Relaxed surfaces of Hf2Ga3Al (Cmmm)

Miller indices refer to the conventional cell with roughly a = 4.0 Å, b = 12.9 Å, c = 4.1 Å. A slab's termination, or an adsorbate's site, needn't be the most stable one. Unless it was free, the lattice is the bulk crystal's, which may come from another functional.

A (010) slab (2 Al, 6 Ga and 4 Hf atoms), relaxed in r2SCAN:
12
Lattice="3.9161 0 0 0 4.1292 0 0 0 25.8761" pbc="T T F"
Ga 0 2.065 7.542
Hf 1.958 0 7.842
Ga 0 0 9.74
Al 1.958 2.065 9.745
Hf 1.958 0 11.709
Ga 0 2.065 11.966
Ga 1.958 2.065 13.91
Hf 0 0 14.167
Ga 1.958 0 16.136
Al 0 2.065 16.131
Hf 0 0 18.034
Ga 1.958 2.065 18.334

A (131) slab (5 Al, 15 Ga and 10 Hf atoms), relaxed in r2SCAN:
30
Lattice="5.6909 0 0 -1.6487 7.6789 0 0 0 24.658" pbc="T T F"
Ga 2.807 1.45 7.387
Al -0.115 1.599 7.356
Ga 2.655 6.695 7.421
Ga 1.104 4.263 7.542
Hf 3.998 4 7.662
Hf -0.253 6.798 7.811
Ga 5.63 0.026 9.927
Hf 1.329 2.436 9.857
Ga -0.156 5.018 9.929
Al 2.858 0.045 9.951
Ga 4.182 2.615 10.027
Hf 2.664 5.257 10.063
Hf 4.343 0.844 12.24
Ga 2.849 3.444 12.284
Ga 1.347 6.102 12.329
Al 4.193 6.102 12.329
Ga 1.494 1.081 12.374
Hf 0 3.68 12.418
Ga 0.162 1.91 14.631
Hf 0.031 6.947 14.595
Al 1.485 4.479 14.707
Ga 4.404 4.499 14.731
Ga 2.851 7.186 14.729
Hf 3.015 2.089 14.801
Hf 2.947 5.406 16.847
Hf 0.346 0.525 16.996
Ga 3.239 0.262 17.116
Ga 0.04 5.509 17.237
Al 4.459 2.925 17.302
Ga 1.537 3.074 17.271

A (151) slab (6 Al, 18 Ga and 12 Hf atoms), relaxed in r2SCAN:
36
Lattice="5.6909 0 0 1.046 9.5531 0 0 0 25.9373" pbc="T T F"
Ga 5.279 9.371 7.551
Hf 2.404 9.294 7.878
Ga 2.765 2.101 8.02
Al 5.554 2.189 8.025
Ga 1.111 4.682 8.798
Hf 4.017 4.437 8.898
Ga 2.631 6.94 9.299
Hf 5.445 7.185 9.564
Al 2.873 0.039 10.132
Ga 5.625 0.047 10.113
Hf 1.327 2.383 10.626
Ga 4.179 2.508 10.837
Ga 5.541 4.898 11.303
Hf 2.677 5.051 11.525
Al 1.183 7.434 12.005
Ga 4.012 7.43 11.967
Hf 4.34 0.248 12.547
Ga 1.496 0.455 12.722
Ga 2.848 2.759 13.215
Hf 5.695 2.966 13.39
Al 4.207 5.333 13.933
Ga 1.377 5.338 13.97
Hf 2.712 7.717 14.413
Ga 5.54 7.869 14.635
Ga 0.164 0.706 15.1
Hf 3.017 0.831 15.311
Al 1.47 3.176 15.805
Ga 4.409 3.167 15.825
Hf 5.636 5.583 16.374
Ga 2.758 5.828 16.638
Hf 1.372 8.331 17.039
Ga 4.279 8.086 17.139
Al 4.48 1.026 17.912
Ga 1.579 1.114 17.917
Hf 2.986 3.473 18.059
Ga 5.801 3.396 18.386

A (130) slab (10 Al, 30 Ga and 20 Hf atoms), relaxed in r2SCAN:
60
Lattice="8.2585 0 0 0 8.6779 0 0 0 29.5684" pbc="T T F"
Al 6.194 1.151 7.716
Ga 6.194 7.184 7.709
Ga 6.194 4.381 7.781
Ga 0.046 8.588 8.729
Ga 4.084 8.588 8.729
Hf 4.245 2.735 9.002
Hf 8.143 2.735 9.002
Hf 4.245 5.842 9.229
Hf 8.142 5.842 9.229
Ga 2.065 4.304 10.017
Al 2.065 7.392 10.233
Ga 2.065 1.644 10.393
Ga 6.194 4.361 10.517
Al 6.194 7.465 10.473
Ga 6.194 1.586 10.579
Hf 0.073 0.145 11.785
Hf 4.057 0.145 11.785
Ga 0.047 6.054 11.932
Ga 4.083 6.054 11.932
Hf 0.045 3.288 12.005
Hf 4.084 3.288 12.005
Ga 2.065 1.74 13.266
Ga 6.194 1.74 13.28
Al 2.065 4.727 13.364
Al 6.194 4.698 13.356
Ga 2.065 7.674 13.433
Ga 6.194 7.687 13.403
Hf 4.131 6.147 14.677
Hf 8.257 6.147 14.677
Ga 0 3.376 14.784
Ga 4.129 3.376 14.784
Hf 0.002 0.605 14.892
Hf 4.128 0.605 14.892
Ga 6.194 7.756 16.136
Al 6.194 2.026 16.205
Al 2.065 2.054 16.212
Ga 2.065 7.744 16.165
Ga 2.065 5.013 16.288
Ga 6.194 5.012 16.303
Ga 4.176 0.699 17.637
Ga 8.212 0.699 17.637
Hf 4.174 3.465 17.563
Hf 8.213 3.465 17.563
Hf 4.202 6.608 17.783
Hf 8.186 6.608 17.783
Ga 2.065 5.166 18.989
Ga 2.065 2.392 19.052
Al 2.065 7.965 19.095
Ga 6.194 5.109 19.175
Al 6.194 8.038 19.335
Ga 6.194 2.448 19.552
Hf 0.116 0.91 20.34
Hf 4.013 0.91 20.34
Hf 0.115 4.017 20.567
Hf 4.014 4.017 20.567
Ga 4.175 6.842 20.84
Ga 8.213 6.842 20.84
Ga 2.065 2.372 21.787
Al 2.065 5.601 21.852
Ga 2.065 8.247 21.859
